Relaxed surfaces of ZnIn2S4 (Fd-3m)

Miller indices refer to the conventional cell with roughly a = 10.6 Å. A slab's termination, or an adsorbate's site, needn't be the most stable one. Unless it was free, the lattice is the bulk crystal's, which may come from another functional.

A (210) slab (32 In, 64 S and 16 Zn atoms), relaxed in r2SCAN+rVV10 with the first 39 atoms held:
112
Lattice="10.5996 0 0 -5.2998 11.8507 0 0 0 33.3739" pbc="T T F"
S 5.259 3.573 13.168
Zn 1.325 7.703 13.706
S 5.259 11.833 14.244
In 7.95 0 14.299
S 2.691 5.871 14.317
In 5.3 5.925 14.299
S 7.909 5.98 14.28
S 5.34 0.018 14.353
Zn -1.325 4.148 14.891
S 5.34 8.277 15.429
S 7.909 2.316 15.502
S 2.691 2.425 15.466
In 5.3 2.37 15.484
In -2.65 8.296 15.484
S -0.041 8.314 15.538
Zn 1.325 0.593 16.076
S 5.259 4.722 16.614
In 2.65 4.74 16.669
S 0.041 4.758 16.723
S -2.609 10.611 16.687
In 0 10.666 16.669
S 2.609 10.72 16.651
Zn 3.975 8.888 17.261
S 5.34 1.167 17.799
S -2.609 7.165 17.836
S -0.041 1.203 17.908
In 7.95 1.185 17.854
In 0 7.11 17.854
S 2.609 7.056 17.872
Zn 6.625 5.333 18.446
In 0 3.555 19.039
S 2.609 3.61 19.021
In -2.65 9.481 19.039
S -0.041 9.462 18.984
S 7.99 3.501 19.057
S 5.34 9.499 19.093
Zn 3.975 1.778 19.631
S 7.99 0.055 20.206
S 0.041 5.907 20.169
S 3.016 3.336 6.893
S 7.64 3.706 7.017
In 5.207 3.937 7.595
S 2.886 0.009 8.188
S 5.412 6.316 8.238
S 2.321 11.802 8.248
Zn 8.478 2.059 8.345
S -0.233 5.959 8.387
In 7.856 5.786 8.537
In 5.246 0.219 8.921
In 2.512 2.443 9.142
S 2.572 8.362 9.307
S -0.093 2.345 9.515
S -2.45 8.297 9.582
Zn -3.358 10.378 9.594
S 5.214 2.544 9.746
In 0.14 8.077 9.758
Zn 3.932 6.593 10.084
S 2.566 4.666 10.64
In 2.683 10.558 10.564
In -0.019 4.704 10.652
S 5.3 10.689 10.77
S 7.977 4.755 10.85
S 0.048 10.528 10.851
Zn 6.707 2.91 11.496
S 2.598 1.266 11.752
S 8.017 1.038 11.9
In 0.023 1.185 11.924
In -2.666 7.146 11.938
S -0.059 6.988 12.001
S 5.333 7.134 11.967
Zn -1.404 11.331 12.582
S 0.039 3.527 13.028
In 2.646 3.552 13.035
S 2.686 9.538 13.038
S -2.72 9.451 13.143
In 5.262 9.472 13.125
In 10.579 0.006 20.226
S -2.715 11.819 20.195
In 2.651 5.882 20.266
S 5.257 5.897 20.357
Zn 1.315 10.101 20.766
S 2.669 8.283 21.333
S -0.096 2.359 21.373
In 7.884 2.362 21.38
S -2.685 8.327 21.353
In 5.297 8.255 21.4
S 5.306 2.37 21.541
Zn -1.179 6.625 22.084
S 7.952 4.766 22.528
S 5.357 10.604 22.533
In -2.587 10.671 22.477
S -0.022 10.812 22.549
In 5.327 4.68 22.739
S 2.7 4.824 22.716
Zn 1.065 3.067 23.358
In 2.467 7.275 23.645
S 2.637 1.221 23.731
S 7.891 1.068 23.751
S 5.056 7.168 23.839
In 5.278 1.257 24.018
S 0.005 7.072 24.036
Zn 3.85 11.093 24.382
In 8.303 3.423 24.652
S -2.545 9.276 24.707
In 0.094 9.53 24.707
S 5.779 3.572 25.042
Zn 5.784 8.989 24.984
S 2.53 9.312 25.201
S -0.011 3.45 25.313
In -2.911 11.563 25.706
S 5.354 10.871 26.239
S -0.428 11.649 26.159

A (211) slab (32 In, 64 S and 16 Zn atoms), relaxed in r2SCAN+rVV10 with the first 36 atoms held:
112
Lattice="7.4951 0 0 0 18.3591 0 0 0 31.7155" pbc="T T F"
S 1.874 13.793 12.679
S 3.805 1.553 13.661
S 7.438 1.553 13.661
S 0.057 10.686 13.727
S 3.69 10.686 13.727
In 0 15.299 13.694
In 3.748 15.299 13.694
S 5.621 16.806 14.71
Zn 1.874 0.765 14.776
In 5.621 3.06 14.776
Zn 1.874 5.355 14.776
S 1.874 7.72 14.776
S 5.621 7.673 14.842
In 1.874 12.239 14.776
S 1.874 16.759 14.776
S 0.057 13.793 15.825
S 3.69 13.793 15.825
S 3.805 4.566 15.891
S 7.438 4.566 15.891
In 0 9.18 15.858
In 3.748 9.18 15.858
S 5.621 1.6 16.94
In 5.621 6.12 16.94
S 5.621 10.639 16.94
S 1.874 10.686 16.873
Zn 5.621 13.004 16.94
In 1.874 15.299 16.94
Zn 5.621 17.594 16.94
S 1.874 1.553 17.006
In 0 3.06 18.021
In 3.748 3.06 18.021
S 3.805 7.673 17.988
S 7.438 7.673 17.988
S 0.057 16.806 18.055
S 3.69 16.806 18.055
S 5.621 4.566 19.037
S 3.926 1.799 6.781
S 7.288 1.93 6.811
In 1.866 1.816 7.836
S 5.63 17.098 7.833
Zn 5.616 1.337 8.148
S 5.621 8.012 8.165
S 1.874 7.866 8.314
S 1.868 17.339 8.451
S 0.176 13.657 8.993
S 3.569 13.672 8.992
Zn 5.62 5.869 9.066
In 3.857 16.125 9.11
In 7.388 16.106 9.119
S 0.021 4.689 9.324
S 3.726 4.68 9.315
In 3.755 9.043 9.483
In 7.488 9.041 9.484
In 1.876 6.093 10.246
In 5.617 13.109 10.151
S 1.874 10.66 10.392
S 5.621 1.643 10.533
S 1.873 1.81 10.457
S 5.62 10.668 10.493
Zn 1.874 13 10.481
Zn 1.872 17.965 10.898
In 3.775 3.24 11.437
In 7.468 3.241 11.437
S 0.066 7.649 11.576
S 3.683 7.646 11.573
S 3.794 16.832 11.563
S 7.447 16.831 11.566
In 5.62 0.077 12.587
S 1.875 4.642 12.55
In 1.874 9.165 12.607
S 5.621 13.741 12.581
S 5.621 4.573 12.681
Zn 5.622 6.902 12.653
Zn 5.622 11.372 12.775
Zn 1.874 6.987 18.94
S 1.873 13.786 19.034
S 1.873 4.619 19.134
In 5.622 9.194 19.109
Zn 1.875 11.457 19.062
In 1.873 18.282 19.128
S 5.622 13.717 19.165
S 3.7 1.528 20.149
S 3.814 10.711 20.139
S 7.43 10.713 20.142
S 0.046 1.527 20.152
In 0.027 15.119 20.278
In 3.72 15.118 20.278
Zn 5.62 0.394 20.818
Zn 5.622 5.359 21.234
S 1.872 7.691 21.222
S 1.873 16.716 21.183
S 5.622 7.699 21.323
S 5.621 16.549 21.259
In 5.624 12.266 21.47
In 1.869 5.25 21.565
In 0.007 9.316 22.233
In 3.741 9.318 22.231
S 3.768 13.67 22.392
S 7.474 13.679 22.401
In 0.109 2.235 22.606
In 3.641 2.253 22.596
Zn 1.872 12.49 22.649
S 3.923 4.702 22.723
S 7.316 4.687 22.724
S 5.615 1.02 23.264
S 5.622 10.493 23.401
S 1.874 10.347 23.551
Zn 1.869 17.022 23.567
S 1.883 1.261 23.883
In 5.614 16.543 23.88
S 3.541 16.43 24.904
S 0.179 16.56 24.935

A (311) slab (48 In, 96 S and 24 Zn atoms), relaxed in r2SCAN+rVV10 with the first 54 atoms held:
168
Lattice="12.9818 0 0 4.3273 14.352 0 0 0 33.5155" pbc="T T F"
S 8.688 1.355 14.324
S 9.736 4.833 14.324
S 3.312 4.873 14.349
S 10.851 8.531 14.324
S 5.475 12.049 14.349
S 11.9 12.009 14.324
S 2.197 1.295 14.422
S 4.36 8.471 14.422
Zn 14.064 5.545 14.76
Zn 16.227 12.721 14.76
In 4.327 2.609 15.16
In 10.818 2.609 15.16
In 5.409 6.197 15.16
In 6.491 9.785 15.16
In 12.982 9.785 15.16
In 7.573 13.373 15.16
Zn 9.736 6.85 15.559
Zn 11.9 14.026 15.559
S 6.458 3.924 15.897
S 8.621 11.1 15.897
S 5.343 0.346 15.971
S 11.9 0.386 15.996
S 12.949 3.864 15.996
S 7.506 7.522 15.971
S 14.064 7.562 15.996
S 15.112 11.04 15.996
In 1.082 1.631 16.758
In 3.245 8.807 16.758
S 3.245 2.876 17.52
S 9.803 2.916 17.544
S 4.36 6.574 17.52
S 5.409 10.052 17.52
S 11.966 10.092 17.544
S 6.524 13.75 17.52
S 10.851 6.514 17.618
S 13.015 13.69 17.618
Zn 7.573 3.588 17.956
Zn 9.736 10.764 17.956
In 4.327 0.652 18.356
In 10.818 0.652 18.356
In 11.9 4.24 18.356
In 6.491 7.828 18.356
In 12.982 7.828 18.356
In 14.064 11.416 18.356
Zn 3.245 4.893 18.755
Zn 5.409 12.069 18.755
S 12.949 1.967 19.093
S 15.112 9.143 19.093
S 6.458 1.907 19.191
S 7.573 5.605 19.191
S 13.997 5.565 19.167
S 8.621 9.083 19.191
S 16.161 12.741 19.167
S 9.736 12.781 19.191
S 7.594 1.899 7.548
S 10.712 12.152 7.555
S 1.374 1.558 7.83
S 8.85 5.19 7.751
S 3.472 8.725 7.81
S 9.935 8.727 7.752
S 4.496 12.427 7.985
S 2.273 5.101 8.054
In 7.994 7.389 8.125
In 11.187 14.24 8.569
In 10.84 6.516 8.79
In 4.098 6.549 8.945
In 5.185 10.236 8.939
In 6.48 13.743 8.946
Zn 12.47 2.021 9.001
In 3.231 2.885 8.954
Zn 14.602 9.373 9.005
Zn 7.668 3.487 9.096
Zn 9.858 10.806 9.1
S 4.379 0.626 9.479
S 10.756 0.669 9.478
S 5.366 4.331 9.513
S 7.482 11.362 9.507
S 14.042 11.475 9.477
S 11.943 4.282 9.552
S 13.018 7.718 9.558
S 6.284 7.898 9.695
In 16.104 12.814 10.168
In 14.083 5.472 10.348
S 9.804 6.829 11.133
S 11.855 14.043 11.083
S 2.193 3.282 11.242
S 8.689 3.28 11.23
S 10.851 10.4 11.224
S 4.258 10.55 11.241
S 5.347 13.966 11.202
S 3.184 6.809 11.27
Zn 5.327 0.342 11.638
Zn 7.61 7.5 11.724
In 9.722 0.97 11.824
In 12.981 11.769 11.814
In 6.465 11.736 11.946
In 10.83 4.542 11.968
In 4.361 4.569 11.962
In 11.926 8.156 11.969
Zn 1.049 1.598 12.431
Zn 3.208 8.85 12.448
S 15.073 13.079 12.646
S 12.941 5.872 12.688
S 11.818 2.292 12.769
S 5.406 2.368 12.808
S 6.475 5.805 12.818
S 7.585 9.537 12.81
S 13.976 9.503 12.767
S 8.585 12.975 12.798
In 7.597 3.553 13.586
In 9.77 10.783 13.575
In 9.712 6.885 19.929
In 11.867 14.007 19.94
S 3.333 0.934 20.748
S 9.724 0.901 20.705
S 10.834 4.633 20.697
S 5.491 8.146 20.747
S 11.903 8.07 20.708
S 13.052 11.815 20.718
S 4.368 4.566 20.827
S 6.563 11.71 20.87
Zn 1.119 1.588 21.068
Zn 3.279 8.839 21.085
In 5.383 2.282 21.547
In 6.479 5.896 21.547
In 12.948 5.869 21.554
In 15.171 13.053 21.57
In 7.587 9.467 21.691
In 8.655 13.021 21.701
Zn 9.699 2.938 21.791
Zn 11.982 10.096 21.877
S 1.143 3.629 22.246
S 6.458 0.038 22.291
S 8.62 7.158 22.285
S 15.116 7.156 22.273
S 3.307 10.824 22.313
S 4.397 14.24 22.275
S 7.505 3.609 22.382
S 9.781 10.746 22.433
In 3.226 4.966 23.167
In 5.532 11.976 23.347
S 11.025 2.54 23.82
S 4.291 2.719 23.957
S 11.943 6.107 24.003
S 5.366 6.156 23.963
S 6.553 9.768 24.037
S 12.93 9.812 24.036
S 7.595 13.315 24.038
S 14.155 13.427 24.008
Zn 9.641 6.951 24.42
Zn 11.779 13.984 24.416
Zn 2.707 1.065 24.51
Zn 4.839 8.417 24.514
In 12.124 0.202 24.576
In 13.211 3.889 24.571
In 14.078 7.553 24.562
In 15.157 11.047 24.57
In 6.469 3.922 24.725
In 10.449 10.549 24.947
In 9.315 3.048 25.39
S 2.054 5.337 25.461
S 4.159 12.363 25.531
S 0.855 1.713 25.706
S 2.953 8.879 25.685
S 7.374 1.711 25.764
S 8.46 5.248 25.764
S 9.715 8.539 25.967
S 10.924 12.638 25.961
